Relaxed point defects in Ta3Zr9Pd32Al14 (R3m)

Each is one defect in a periodic cell, named by the atoms that it adds and removes. Nearby atoms may have rearranged, and its site needn't be the most stable one. Unless it was free, the lattice is the bulk crystal's, which may come from another functional.

One interstitial C atom (Al14CPd32Ta3Zr9), relaxed in r2SCAN with the lattice free:
59
Lattice="4.333 7.505 0 0 -15.0101 0 0 -25.0168 -14.1669" pbc="T T T"
Al 0.001 -32.487 -14.138
Al 2.137 -28.788 -14.138
C 0.001 -25.018 -14.085
Al 2.198 -21.283 -14.138
Pd 0.001 -36.775 -13.05
Pd 1.517 -34.149 -13.05
Pd 0.001 -30.021 -13.111
Pd 2.818 -26.644 -13.05
Ta 2.732 -31.598 -12.855
Ta 0.001 -26.867 -12.855
Ta 1.603 -24.093 -12.855
Pd 0.001 -32.354 -11.509
Pd 2.022 -28.854 -11.509
Pd 2.313 -21.349 -11.509
Pd 0.001 -25.018 -10.771
Al 2.15 -26.258 -10.707
Al 0.001 -22.536 -10.707
Al 2.185 -18.753 -10.707
Al 0.001 -30.021 -10.636
Pd 0.001 -20.014 -10.587
Pd 0.001 -27.659 -9.876
Pd 2.288 -23.697 -9.876
Pd 2.047 -16.192 -9.876
Zr 1.765 -21.033 -8.582
Zr 0.001 -17.977 -8.582
Zr 2.57 -13.528 -8.582
Pd 1.518 -25.894 -8.291
Pd 0.001 -23.265 -8.291
Pd 2.816 -18.389 -8.291
Pd 0.001 -15.011 -8.164
Al 0.001 -27.518 -7.129
Al 2.166 -23.767 -7.129
Al 2.169 -16.262 -7.129
Pd 0.001 -25.018 -6.072
Pd 0.001 -16.768 -5.963
Pd 1.523 -14.132 -5.963
Pd 2.812 -6.627 -5.963
Zr 0.001 -22.045 -5.677
Zr 1.759 -18.999 -5.677
Zr 2.576 -11.494 -5.677
Pd 2.299 -16.338 -4.396
Pd 0.001 -12.357 -4.396
Pd 2.036 -8.833 -4.396
Pd 0.001 -20.014 -3.637
Al 0.001 -17.509 -3.55
Al 2.164 -13.762 -3.55
Al 0.001 -10.008 -3.552
Al 2.171 -6.257 -3.55
Pd 0.001 -15.011 -3.483
Pd 2.042 -11.186 -2.71
Pd 0.001 -7.651 -2.71
Pd 2.293 -3.681 -2.71
Zr 0.001 -13.074 -1.368
Zr 2.657 -8.474 -1.368
Zr 1.678 -0.969 -1.368
Pd 0.001 -10.008 -1.055
Pd 1.513 -5.877 -1.147
Pd 0.001 -3.258 -1.147
Pd 2.822 1.628 -1.147
